Relaxed structures from a DFT study of interstitial H at the Si core of the basal 30° Shockley partial in SiC (P63mc)

They can include metastable forms and reference structures, such as a clean host or a free molecule. Learned potentials proposed many of the starting structures, and made any amorphous part.

The defect in the perfect supercell (C448HSi448, charge -1), relaxed in r2SCAN:
897
Lattice="18.6574 -20.1532 -1.5388 18.6574 20.1532 1.5388 0 0 12.3107" pbc="T T T"
Si 17.759 -17.636 0.012
C 17.764 -15.743 -0.004
Si 15.986 -15.116 -0.002
Si 21.321 -15.118 -0.004
C 15.99 -13.228 0
C 21.321 -13.23 -0.003
Si 14.213 -12.597 0.001
Si 19.545 -12.598 -0.001
Si 24.877 -12.597 -0.002
C 14.215 -10.702 0.001
C 19.546 -10.704 0.001
C 24.877 -10.703 0.001
Si 10.662 -10.078 0.001
Si 15.992 -10.078 0.001
Si 21.323 -10.079 0.001
Si 26.654 -10.078 0.001
C 10.662 -8.19 0
C 15.992 -8.19 0
C 21.322 -8.19 0
C 26.652 -8.19 0
Si 7.108 -7.56 -0.001
Si 12.438 -7.559 -0.001
Si 17.769 -7.56 -0.001
Si 23.099 -7.559 0
Si 28.429 -7.559 0
C 7.108 -5.665 -0.004
C 12.438 -5.665 -0.002
C 17.768 -5.665 -0.002
C 23.098 -5.665 -0.001
C 28.427 -5.664 -0.001
Si 5.333 -5.042 -0.002
Si 10.662 -5.04 -0.002
Si 15.992 -5.04 -0.002
Si 21.321 -5.04 -0.001
Si 26.651 -5.04 -0.001
Si 31.98 -5.04 0
C 5.336 -3.152 -0.001
C 10.663 -3.152 -0.002
C 15.993 -3.152 -0.001
C 21.322 -3.152 0
C 26.651 -3.152 0.001
C 31.98 -3.151 0.003
Si 3.565 -2.526 0.008
Si 8.888 -2.52 -0.002
Si 14.216 -2.52 -0.001
Si 19.545 -2.52 0
Si 24.874 -2.52 0.001
Si 30.202 -2.52 0.003
C 3.568 -0.632 0.008
C 8.89 -0.627 0
C 14.218 -0.626 0
C 19.546 -0.626 0.001
C 24.875 -0.626 0.002
C 30.203 -0.626 0.005
C 35.496 -0.637 0.013
Si 5.351 0.004 0.003
Si 10.666 -0.001 0
Si 15.993 -0.001 0
Si 21.322 -0.001 0.001
Si 26.651 -0.001 0.003
Si 31.976 0.001 0.005
Si 37.216 -0.003 0.112
C 18.655 -18.265 1.543
Si 20.431 -17.634 1.541
C 15.098 -15.739 1.537
C 20.431 -15.741 1.533
Si 18.654 -15.116 1.536
C 13.324 -13.227 1.539
C 18.656 -13.229 1.537
C 23.987 -13.229 1.537
Si 16.879 -12.596 1.539
Si 22.211 -12.597 1.537
C 11.55 -10.702 1.54
C 16.881 -10.702 1.54
C 22.212 -10.703 1.539
Si 13.327 -10.078 1.54
Si 18.658 -10.078 1.539
Si 23.988 -10.079 1.54
C 7.996 -8.19 1.539
C 13.327 -8.19 1.539
C 18.657 -8.19 1.539
C 23.987 -8.19 1.539
C 29.318 -8.19 1.54
Si 9.773 -7.559 1.538
Si 15.104 -7.559 1.538
Si 20.434 -7.559 1.538
Si 25.764 -7.559 1.539
C 9.773 -5.664 1.536
C 15.103 -5.664 1.537
C 20.433 -5.665 1.537
C 25.763 -5.664 1.538
C 31.092 -5.664 1.538
Si 7.997 -5.041 1.536
Si 13.327 -5.041 1.537
Si 18.656 -5.041 1.537
Si 23.986 -5.041 1.538
Si 29.315 -5.041 1.539
C 7.999 -3.153 1.537
C 13.328 -3.152 1.538
C 18.657 -3.152 1.538
C 23.986 -3.152 1.54
C 29.315 -3.152 1.541
Si 6.226 -2.521 1.54
Si 11.552 -2.52 1.538
Si 16.881 -2.52 1.538
Si 22.21 -2.52 1.539
Si 27.539 -2.52 1.541
Si 32.865 -2.521 1.544
C 6.228 -0.627 1.542
C 11.554 -0.626 1.539
C 16.882 -0.626 1.539
C 22.211 -0.626 1.54
C 27.539 -0.625 1.542
C 32.86 -0.625 1.549
Si 2.67 0.004 1.543
Si 8.006 -0.001 1.539
Si 13.33 -0.001 1.539
Si 18.658 -0.001 1.54
Si 23.987 -0.001 1.541
Si 29.315 -0.001 1.544
C 2.667 1.886 1.539
C 8 1.887 1.536
C 13.329 1.887 1.537
C 18.658 1.888 1.539
C 23.986 1.887 1.54
C 29.314 1.888 1.542
C 34.64 1.888 1.544
Si 4.449 2.517 1.537
Si 9.777 2.517 1.537
Si 15.105 2.518 1.538
Si 20.434 2.518 1.539
Si 25.763 2.517 1.54
Si 31.091 2.518 1.542
C 4.44 4.411 1.533
C 9.772 4.412 1.535
C 15.103 4.413 1.537
C 20.433 4.413 1.538
C 25.762 4.413 1.538
C 31.091 4.413 1.538
Si 7.996 5.037 1.535
Si 13.326 5.037 1.536
Si 18.656 5.037 1.537
Si 23.986 5.037 1.538
Si 29.315 5.037 1.538
C 7.996 6.925 1.537
C 13.327 6.926 1.538
C 18.657 6.927 1.539
C 23.987 6.926 1.539
C 29.317 6.926 1.539
Si 11.55 7.557 1.538
Si 16.88 7.557 1.539
Si 22.21 7.557 1.539
Si 27.54 7.557 1.54
C 11.551 9.451 1.54
C 16.881 9.452 1.541
C 22.211 9.452 1.541
C 27.542 9.451 1.54
Si 13.327 10.075 1.54
Si 18.657 10.076 1.541
Si 23.988 10.076 1.54
C 13.326 11.964 1.54
C 18.657 11.967 1.54
C 23.988 11.965 1.538
Si 15.102 12.594 1.54
Si 20.433 12.595 1.539
C 15.1 14.489 1.538
C 20.432 14.493 1.536
Si 18.656 15.114 1.537
C 18.656 17.018 1.544
Si 16.863 17.624 1.544
Si 18.65 -20.149 1.554
C 0.89 -0.63 1.552
Si 34.627 0.003 1.56
Si 17.766 -17.633 3.079
C 17.764 -15.739 3.073
Si 15.987 -15.114 3.075
Si 21.321 -15.116 3.073
C 15.99 -13.227 3.078
C 21.322 -13.228 3.076
Si 14.213 -12.596 3.078
Si 19.545 -12.597 3.077
Si 24.876 -12.597 3.076
C 14.215 -10.702 3.079
C 19.546 -10.703 3.079
C 24.877 -10.703 3.078
Si 10.662 -10.078 3.079
Si 15.992 -10.078 3.079
Si 21.323 -10.079 3.078
Si 26.654 -10.078 3.078
C 10.661 -8.19 3.077
C 15.992 -8.19 3.077
C 21.322 -8.19 3.077
C 26.653 -8.19 3.078
Si 7.108 -7.559 3.077
Si 12.438 -7.559 3.077
Si 17.769 -7.559 3.077
Si 23.099 -7.56 3.077
Si 28.429 -7.559 3.078
C 7.107 -5.664 3.074
C 12.438 -5.665 3.075
C 17.768 -5.665 3.076
C 23.098 -5.665 3.076
C 28.428 -5.664 3.077
Si 5.331 -5.041 3.075
Si 10.662 -5.04 3.075
Si 15.992 -5.04 3.076
Si 21.321 -5.04 3.076
Si 26.651 -5.04 3.077
Si 31.98 -5.041 3.078
C 5.332 -3.151 3.076
C 10.663 -3.152 3.076
C 15.993 -3.152 3.077
C 21.322 -3.152 3.078
C 26.651 -3.152 3.079
C 31.98 -3.152 3.081
Si 3.557 -2.52 3.079
Si 8.888 -2.52 3.076
Si 14.216 -2.52 3.077
Si 19.545 -2.52 3.077
Si 24.874 -2.52 3.079
Si 30.202 -2.52 3.081
C 3.556 -0.627 3.075
C 8.89 -0.626 3.078
C 14.218 -0.626 3.078
C 19.546 -0.626 3.079
C 24.875 -0.626 3.08
C 30.201 -0.626 3.084
C 35.534 -0.626 3.086
Si 5.334 0.001 3.078
Si 10.666 -0.001 3.077
Si 15.994 -0.001 3.078
Si 21.322 -0.001 3.079
Si 26.651 -0.001 3.081
Si 31.973 0.001 3.087
C 5.334 1.887 3.075
C 10.665 1.887 3.076
C 15.994 1.887 3.077
C 21.322 1.887 3.078
C 26.65 1.887 3.08
C 31.978 1.888 3.083
Si 7.11 2.519 3.074
Si 12.44 2.518 3.076
Si 17.769 2.519 3.077
Si 23.098 2.518 3.078
Si 28.425 2.519 3.08
Si 33.751 2.522 3.082
C 7.106 4.413 3.073
C 12.438 4.413 3.075
C 17.768 4.414 3.076
C 23.097 4.413 3.077
C 28.426 4.413 3.077
Si 5.33 5.036 3.073
Si 10.661 5.036 3.074
Si 15.991 5.037 3.076
Si 21.321 5.037 3.077
Si 26.65 5.037 3.077
Si 31.979 5.037 3.077
C 10.661 6.925 3.076
C 15.992 6.926 3.077
C 21.322 6.926 3.078
C 26.651 6.926 3.078
Si 8.885 7.557 3.076
Si 14.215 7.557 3.077
Si 19.545 7.557 3.078
Si 24.875 7.557 3.078
Si 30.205 7.557 3.078
C 8.885 9.451 3.079
C 14.216 9.452 3.079
C 19.546 9.453 3.08
C 24.877 9.452 3.079
Si 10.662 10.075 3.079
Si 15.993 10.076 3.08
Si 21.323 10.075 3.079
Si 26.654 10.075 3.079
C 15.992 11.965 3.079
C 21.322 11.965 3.078
Si 12.437 12.594 3.079
Si 17.768 12.595 3.078
Si 23.1 12.594 3.077
C 17.767 14.494 3.075
C 23.098 14.49 3.075
Si 15.986 15.11 3.079
Si 21.322 15.11 3.077
C 15.987 16.999 3.083
C 21.323 17.002 3.078
Si 19.548 17.628 3.091
Si 18.653 -20.15 4.613
C 18.657 -18.265 4.616
Si 20.433 -17.631 4.61
C 15.099 -15.739 4.614
C 20.431 -15.74 4.611
Si 18.654 -15.116 4.612
C 13.324 -13.227 4.617
C 18.656 -13.228 4.616
C 23.988 -13.229 4.614
Si 16.879 -12.596 4.617
Si 22.211 -12.597 4.615
C 11.55 -10.702 4.618
C 16.881 -10.702 4.618
C 22.211 -10.703 4.617
Si 13.327 -10.078 4.618
Si 18.658 -10.079 4.618
Si 23.988 -10.079 4.617
C 7.996 -8.19 4.616
C 13.327 -8.19 4.616
C 18.657 -8.19 4.616
C 23.987 -8.19 4.617
C 29.318 -8.19 4.617
Si 9.773 -7.559 4.616
Si 15.104 -7.559 4.616
Si 20.434 -7.559 4.616
Si 25.764 -7.559 4.617
C 9.772 -5.664 4.614
C 15.103 -5.664 4.614
C 20.433 -5.664 4.615
C 25.762 -5.664 4.615
C 31.093 -5.664 4.617
Si 7.996 -5.041 4.613
Si 13.326 -5.04 4.614
Si 18.656 -5.041 4.615
Si 23.986 -5.041 4.615
Si 29.315 -5.041 4.617
C 7.998 -3.152 4.614
C 13.328 -3.152 4.615
C 18.657 -3.152 4.616
C 23.986 -3.152 4.617
C 29.316 -3.152 4.619
Si 6.223 -2.52 4.615
Si 11.553 -2.52 4.615
Si 16.881 -2.52 4.616
Si 22.21 -2.52 4.617
Si 27.539 -2.52 4.619
Si 32.869 -2.52 4.62
C 0.892 -0.626 4.621
C 6.224 -0.626 4.615
C 11.555 -0.626 4.616
C 16.882 -0.625 4.617
C 22.21 -0.626 4.618
C 27.539 -0.625 4.62
C 32.87 -0.625 4.623
Si 2.671 0.001 4.614
Si 8.002 -0.001 4.615
Si 13.331 -0.001 4.616
Si 18.659 -0.001 4.617
Si 23.987 -0.001 4.619
Si 29.315 -0.001 4.621
Si 34.644 0 4.624
C 2.667 1.887 4.614
C 8 1.887 4.613
C 13.329 1.887 4.615
C 18.658 1.888 4.616
C 23.986 1.887 4.618
C 29.313 1.888 4.62
C 34.645 1.889 4.62
Si 4.445 2.515 4.614
Si 9.777 2.517 4.614
Si 15.105 2.518 4.615
Si 20.434 2.518 4.617
Si 25.763 2.517 4.618
Si 31.09 2.517 4.62
C 4.44 4.411 4.611
C 9.772 4.413 4.612
C 15.103 4.413 4.614
C 20.433 4.413 4.615
C 25.762 4.413 4.616
C 31.091 4.413 4.615
Si 7.996 5.037 4.612
Si 13.326 5.037 4.614
Si 18.656 5.037 4.615
Si 23.986 5.037 4.616
Si 29.314 5.037 4.616
C 7.996 6.925 4.615
C 13.327 6.926 4.616
C 18.657 6.927 4.617
C 23.987 6.926 4.617
C 29.317 6.926 4.617
Si 11.55 7.556 4.616
Si 16.88 7.557 4.617
Si 22.21 7.557 4.617
Si 27.54 7.557 4.617
C 11.55 9.451 4.618
C 16.881 9.452 4.619
C 22.211 9.452 4.618
C 27.542 9.451 4.618
Si 13.327 10.075 4.618
Si 18.657 10.076 4.618
Si 23.988 10.075 4.618
C 13.326 11.964 4.618
C 18.657 11.966 4.617
C 23.988 11.964 4.616
Si 15.102 12.593 4.618
Si 20.434 12.594 4.617
C 15.1 14.488 4.617
C 20.432 14.49 4.614
Si 18.655 15.112 4.618
C 18.655 17.001 4.622
Si 16.876 17.633 4.622
Si 21.321 -15.117 6.149
Si 5.33 5.036 6.15
Si 17.763 -17.635 6.151
C 17.764 -15.741 6.15
Si 15.987 -15.115 6.153
C 15.99 -13.227 6.155
C 21.322 -13.229 6.154
Si 14.213 -12.597 6.156
Si 19.545 -12.598 6.155
Si 24.877 -12.597 6.153
C 14.215 -10.702 6.157
C 19.546 -10.703 6.157
C 24.877 -10.703 6.156
Si 10.661 -10.078 6.157
Si 15.992 -10.078 6.156
Si 21.323 -10.079 6.156
Si 26.654 -10.078 6.156
C 10.662 -8.19 6.155
C 15.992 -8.19 6.155
C 21.322 -8.19 6.155
C 26.652 -8.19 6.156
Si 7.108 -7.559 6.155
Si 12.438 -7.559 6.155
Si 17.769 -7.56 6.155
Si 23.099 -7.559 6.155
Si 28.429 -7.559 6.156
C 7.107 -5.664 6.152
C 12.438 -5.665 6.153
C 17.768 -5.665 6.153
C 23.098 -5.665 6.154
C 28.427 -5.665 6.155
Si 5.331 -5.04 6.152
Si 10.662 -5.04 6.153
Si 15.992 -5.04 6.154
Si 21.321 -5.04 6.154
Si 26.651 -5.04 6.155
Si 31.981 -5.04 6.156
C 5.333 -3.151 6.153
C 10.664 -3.152 6.153
C 15.993 -3.152 6.154
C 21.322 -3.152 6.155
C 26.651 -3.152 6.157
C 31.982 -3.151 6.158
Si 3.558 -2.52 6.151
Si 8.888 -2.52 6.153
Si 14.216 -2.52 6.154
Si 19.545 -2.52 6.155
Si 24.874 -2.52 6.156
Si 30.203 -2.52 6.158
C 3.559 -0.626 6.152
C 8.892 -0.626 6.153
C 14.218 -0.626 6.155
C 19.546 -0.626 6.156
C 24.874 -0.626 6.158
C 30.203 -0.626 6.16
C 35.537 -0.626 6.16
Si 5.337 0.001 6.152
Si 10.667 0 6.154
Si 15.993 -0.001 6.156
Si 21.322 -0.001 6.157
Si 26.65 -0.001 6.159
Si 31.977 0.001 6.159
C 5.335 1.887 6.152
C 10.666 1.887 6.153
C 15.994 1.887 6.155
C 21.322 1.887 6.156
C 26.65 1.887 6.158
C 31.979 1.888 6.158
Si 7.111 2.519 6.152
Si 12.441 2.519 6.153
Si 17.769 2.519 6.155
Si 23.098 2.518 6.156
Si 28.425 2.519 6.158
Si 33.753 2.521 6.157
C 7.107 4.413 6.15
C 12.438 4.413 6.152
C 17.768 4.414 6.154
C 23.097 4.413 6.154
C 28.426 4.413 6.155
Si 10.661 5.037 6.152
Si 15.991 5.037 6.153
Si 21.321 5.037 6.154
Si 26.65 5.037 6.155
Si 31.979 5.037 6.154
C 10.662 6.926 6.154
C 15.992 6.926 6.155
C 21.322 6.926 6.155
C 26.651 6.926 6.156
Si 8.885 7.557 6.154
Si 14.215 7.557 6.155
Si 19.545 7.558 6.156
Si 24.875 7.557 6.156
Si 30.205 7.557 6.156
C 8.885 9.451 6.156
C 14.216 9.451 6.157
C 19.546 9.453 6.158
C 24.877 9.451 6.157
Si 10.662 10.075 6.157
Si 15.992 10.075 6.157
Si 21.323 10.075 6.157
Si 26.654 10.075 6.157
C 15.992 11.964 6.157
C 21.323 11.964 6.156
Si 12.437 12.594 6.156
Si 17.768 12.594 6.157
Si 23.1 12.594 6.155
C 17.765 14.49 6.155
C 23.098 14.49 6.152
Si 15.988 15.111 6.156
Si 21.322 15.112 6.153
C 15.989 17 6.159
C 21.323 17.002 6.154
Si 19.547 17.633 6.16
C 18.655 -18.267 7.692
Si 20.435 -17.636 7.685
C 15.099 -15.739 7.691
C 20.431 -15.745 7.688
Si 18.654 -15.119 7.69
C 13.325 -13.228 7.695
C 18.656 -13.231 7.693
C 23.988 -13.229 7.692
Si 16.879 -12.597 7.694
Si 22.211 -12.597 7.693
C 11.55 -10.702 7.696
C 16.881 -10.703 7.696
C 22.212 -10.703 7.695
Si 13.327 -10.078 7.696
Si 18.658 -10.079 7.695
Si 23.989 -10.079 7.695
C 7.996 -8.19 7.694
C 13.327 -8.19 7.694
C 18.657 -8.191 7.694
C 23.987 -8.19 7.694
C 29.318 -8.19 7.695
Si 9.774 -7.559 7.694
Si 15.104 -7.559 7.694
Si 20.434 -7.559 7.694
Si 25.764 -7.559 7.694
C 9.773 -5.664 7.691
C 15.103 -5.664 7.692
C 20.433 -5.665 7.692
C 25.762 -5.664 7.693
C 31.092 -5.664 7.693
Si 7.997 -5.041 7.691
Si 13.327 -5.041 7.692
Si 18.656 -5.041 7.692
Si 23.986 -5.041 7.693
Si 29.315 -5.041 7.694
C 8 -3.153 7.692
C 13.328 -3.152 7.693
C 18.657 -3.152 7.694
C 23.986 -3.152 7.695
C 29.316 -3.152 7.696
Si 6.227 -2.521 7.69
Si 11.552 -2.52 7.693
Si 16.881 -2.52 7.694
Si 22.21 -2.52 7.695
Si 27.539 -2.52 7.696
Si 32.869 -2.519 7.697
C 0.895 -0.625 7.686
C 6.234 -0.626 7.688
C 11.554 -0.626 7.694
C 16.882 -0.625 7.695
C 22.211 -0.626 7.696
C 27.539 -0.625 7.697
C 32.867 -0.624 7.698
Si 2.672 0.004 7.682
Si 8.009 0 7.69
Si 13.33 -0.001 7.694
Si 18.658 -0.001 7.695
Si 23.987 -0.001 7.696
Si 29.315 -0.001 7.698
Si 34.64 0.003 7.691
C 2.67 1.887 7.689
C 8.002 1.887 7.69
C 13.329 1.887 7.693
C 18.658 1.887 7.694
C 23.986 1.888 7.696
C 29.315 1.888 7.697
C 34.644 1.889 7.696
Si 4.45 2.519 7.688
Si 9.778 2.517 7.691
Si 15.105 2.518 7.693
Si 20.434 2.518 7.694
Si 25.762 2.517 7.696
Si 31.092 2.518 7.696
C 4.44 4.412 7.688
C 9.773 4.413 7.69
C 15.103 4.413 7.692
C 20.433 4.413 7.693
C 25.762 4.413 7.694
C 31.091 4.413 7.693
Si 7.996 5.037 7.689
Si 13.326 5.037 7.692
Si 18.656 5.037 7.693
Si 23.986 5.037 7.694
Si 29.315 5.037 7.693
C 7.996 6.926 7.692
C 13.327 6.926 7.694
C 18.657 6.927 7.694
C 23.987 6.926 7.695
C 29.317 6.926 7.695
Si 11.55 7.557 7.693
Si 16.88 7.557 7.694
Si 22.21 7.557 7.695
Si 27.54 7.557 7.695
C 11.551 9.451 7.696
C 16.881 9.452 7.696
C 22.211 9.452 7.696
C 27.542 9.451 7.696
Si 13.327 10.075 7.696
Si 18.657 10.076 7.697
Si 23.988 10.075 7.695
C 13.326 11.964 7.695
C 18.657 11.967 7.696
C 23.988 11.964 7.694
Si 15.102 12.594 7.695
Si 20.434 12.594 7.694
C 15.101 14.489 7.694
C 20.432 14.489 7.691
Si 18.656 15.114 7.693
C 18.656 17.003 7.698
Si 16.878 17.634 7.697
Si 17.759 -17.638 9.231
C 17.764 -15.746 9.229
Si 15.986 -15.117 9.231
Si 21.321 -15.119 9.226
C 15.991 -13.228 9.233
C 21.322 -13.231 9.231
Si 14.213 -12.597 9.234
Si 19.545 -12.599 9.232
Si 24.877 -12.597 9.231
C 14.216 -10.703 9.234
C 19.546 -10.704 9.234
C 24.877 -10.703 9.234
Si 10.662 -10.078 9.234
Si 15.992 -10.079 9.234
Si 21.323 -10.079 9.234
Si 26.654 -10.078 9.234
C 10.662 -8.19 9.233
C 15.992 -8.19 9.233
C 21.322 -8.191 9.233
C 26.652 -8.19 9.233
Si 7.109 -7.56 9.232
Si 12.438 -7.559 9.232
Si 17.769 -7.559 9.232
Si 23.099 -7.56 9.233
Si 28.429 -7.559 9.233
C 7.108 -5.666 9.23
C 12.438 -5.665 9.23
C 17.768 -5.665 9.231
C 23.097 -5.665 9.232
C 28.427 -5.664 9.232
Si 5.334 -5.043 9.228
Si 10.662 -5.04 9.23
Si 15.992 -5.04 9.231
Si 21.321 -5.04 9.232
Si 26.651 -5.04 9.232
Si 31.98 -5.04 9.232
C 5.337 -3.154 9.23
C 10.664 -3.152 9.231
C 15.993 -3.152 9.232
C 21.322 -3.152 9.233
C 26.651 -3.152 9.234
C 31.981 -3.151 9.235
Si 3.566 -2.53 9.221
Si 8.888 -2.52 9.231
Si 14.216 -2.52 9.232
Si 19.545 -2.52 9.233
Si 24.874 -2.52 9.234
Si 30.203 -2.52 9.235
C 3.585 -0.638 9.203
C 8.89 -0.626 9.232
C 14.218 -0.626 9.233
C 19.546 -0.626 9.234
C 24.875 -0.626 9.236
C 30.203 -0.626 9.237
C 35.523 -0.626 9.235
Si 5.36 0.004 9.224
Si 10.666 0 9.232
Si 15.993 -0.001 9.233
Si 21.322 -0.001 9.234
Si 26.651 -0.001 9.236
Si 31.976 0.001 9.237
Si 37.274 0.011 9.171
C 5.339 1.888 9.227
C 10.665 1.887 9.231
C 15.993 1.887 9.232
C 21.322 1.887 9.234
C 26.65 1.887 9.235
C 31.979 1.888 9.236
Si 7.115 2.521 9.227
Si 12.44 2.519 9.231
Si 17.769 2.519 9.232
Si 23.098 2.518 9.234
Si 28.426 2.519 9.235
Si 33.752 2.522 9.232
C 7.107 4.414 9.228
C 12.438 4.413 9.23
C 17.768 4.414 9.231
C 23.097 4.413 9.232
C 28.427 4.413 9.232
Si 5.331 5.036 9.227
Si 10.661 5.037 9.229
Si 15.991 5.037 9.231
Si 21.321 5.037 9.232
Si 26.65 5.037 9.233
Si 31.979 5.037 9.232
C 10.661 6.925 9.232
C 15.992 6.926 9.233
C 21.322 6.926 9.233
C 26.651 6.926 9.233
Si 8.885 7.557 9.232
Si 14.215 7.557 9.233
Si 19.545 7.557 9.233
Si 24.875 7.557 9.234
Si 30.205 7.557 9.234
C 8.885 9.451 9.234
C 14.216 9.452 9.235
C 19.546 9.453 9.235
C 24.877 9.452 9.235
Si 10.662 10.075 9.234
Si 15.993 10.076 9.235
Si 21.323 10.076 9.235
Si 26.654 10.075 9.234
C 15.993 11.966 9.235
C 21.323 11.965 9.234
Si 12.437 12.594 9.234
Si 17.769 12.598 9.236
Si 23.1 12.594 9.232
C 17.768 14.498 9.236
C 23.098 14.49 9.23
Si 15.988 15.114 9.233
Si 21.322 15.11 9.228
C 15.991 17.003 9.237
C 21.324 17.001 9.23
Si 19.55 17.636 9.23
Si 2.821 -0.003 10.745
C 18.649 -18.278 10.779
Si 20.437 -17.633 10.778
C 15.098 -15.74 10.769
C 20.43 -15.746 10.764
Si 18.652 -15.119 10.768
C 13.325 -13.228 10.772
C 18.656 -13.231 10.771
C 23.987 -13.229 10.769
Si 16.879 -12.597 10.772
Si 22.211 -12.598 10.77
C 11.55 -10.702 10.773
C 16.881 -10.703 10.773
C 22.212 -10.704 10.773
Si 13.327 -10.078 10.773
Si 18.658 -10.079 10.773
Si 23.988 -10.079 10.772
C 7.997 -8.19 10.772
C 13.327 -8.19 10.771
C 18.657 -8.191 10.771
C 23.987 -8.19 10.772
C 29.318 -8.19 10.773
Si 9.774 -7.559 10.771
Si 15.104 -7.559 10.771
Si 20.434 -7.559 10.771
Si 25.764 -7.559 10.772
C 9.773 -5.665 10.769
C 15.103 -5.664 10.77
C 20.433 -5.665 10.77
C 25.762 -5.664 10.771
C 31.093 -5.664 10.771
Si 7.998 -5.042 10.769
Si 13.326 -5.04 10.77
Si 18.656 -5.041 10.77
Si 23.986 -5.041 10.771
Si 29.315 -5.04 10.772
C 7.999 -3.153 10.769
C 13.328 -3.152 10.77
C 18.657 -3.152 10.771
C 23.986 -3.152 10.772
C 29.316 -3.152 10.774
Si 6.226 -2.521 10.77
Si 11.552 -2.52 10.771
Si 16.881 -2.52 10.771
Si 22.21 -2.52 10.772
Si 27.539 -2.52 10.774
Si 32.865 -2.519 10.774
C 0.874 -0.576 10.756
C 6.229 -0.627 10.771
C 11.554 -0.626 10.772
C 16.882 -0.625 10.772
C 22.211 -0.626 10.774
C 27.54 -0.625 10.775
C 32.866 -0.625 10.777
Si 8.007 -0.001 10.771
Si 13.33 -0.001 10.772
Si 18.658 -0.001 10.773
Si 23.987 -0.001 10.774
Si 29.316 -0.001 10.776
Si 34.634 0.004 10.773
C 2.675 1.874 10.768
C 8.001 1.887 10.769
C 13.329 1.887 10.77
C 18.658 1.887 10.772
C 23.986 1.887 10.773
C 29.314 1.888 10.775
C 34.642 1.888 10.775
Si 4.46 2.517 10.769
Si 9.778 2.518 10.769
Si 15.105 2.518 10.771
Si 20.434 2.518 10.772
Si 25.763 2.517 10.773
Si 31.091 2.517 10.774
C 4.44 4.409 10.765
C 9.773 4.413 10.768
C 15.103 4.413 10.77
C 20.433 4.413 10.771
C 25.762 4.413 10.771
C 31.091 4.412 10.771
Si 7.996 5.037 10.767
Si 13.326 5.037 10.769
Si 18.656 5.037 10.771
Si 23.986 5.037 10.771
Si 29.315 5.037 10.771
C 7.996 6.926 10.77
C 13.327 6.926 10.771
C 18.657 6.927 10.772
C 23.987 6.926 10.772
C 29.317 6.926 10.773
Si 11.55 7.557 10.771
Si 16.88 7.557 10.772
Si 22.21 7.557 10.772
Si 27.54 7.556 10.773
C 11.551 9.451 10.773
C 16.882 9.453 10.774
C 22.212 9.452 10.774
C 27.542 9.451 10.773
Si 13.327 10.075 10.774
Si 18.658 10.077 10.774
Si 23.988 10.075 10.774
C 13.326 11.964 10.773
C 18.657 11.967 10.773
C 23.988 11.965 10.772
Si 15.102 12.594 10.772
Si 20.433 12.596 10.772
C 15.1 14.489 10.77
C 20.433 14.495 10.77
Si 18.658 15.121 10.776
C 18.664 17.031 10.787
Si 16.872 17.636 10.776
H 1.074 0.475 11.06
C 5.338 1.887 12.31
C 10.665 1.887 12.309
C 15.993 1.887 12.31
C 21.322 1.887 12.311
C 26.65 1.887 12.313
C 31.978 1.887 12.315
Si 7.113 2.52 12.309
Si 12.44 2.519 12.309
Si 17.769 2.519 12.31
Si 23.098 2.518 12.311
Si 28.426 2.519 12.313
Si 33.75 2.52 12.315
C 7.107 4.413 12.305
C 12.438 4.413 12.308
C 17.768 4.414 12.309
C 23.097 4.413 12.31
C 28.427 4.413 12.31
Si 5.33 5.036 12.306
Si 10.661 5.037 12.307
Si 15.991 5.037 12.309
Si 21.321 5.037 12.31
Si 26.65 5.037 12.31
Si 31.979 5.037 12.31
C 10.662 6.925 12.309
C 15.992 6.926 12.31
C 21.322 6.926 12.311
C 26.651 6.926 12.311
Si 8.885 7.557 12.309
Si 14.215 7.557 12.31
Si 19.545 7.558 12.311
Si 24.875 7.557 12.311
Si 30.205 7.557 12.311
C 8.885 9.451 12.312
C 14.216 9.452 12.312
C 19.547 9.453 12.313
C 24.877 9.452 12.312
Si 10.662 10.075 12.312
Si 15.993 10.076 12.313
Si 21.324 10.076 12.312
Si 26.654 10.075 12.312
C 15.992 11.966 12.312
C 21.323 11.966 12.311
Si 12.437 12.594 12.311
Si 17.768 12.596 12.311
Si 23.099 12.595 12.31
C 17.766 14.495 12.31
C 23.097 14.494 12.307
Si 15.986 15.11 12.309
Si 21.32 15.113 12.309
C 15.987 17.001 12.312
C 21.327 17.017 12.312
Si 19.559 17.616 12.332
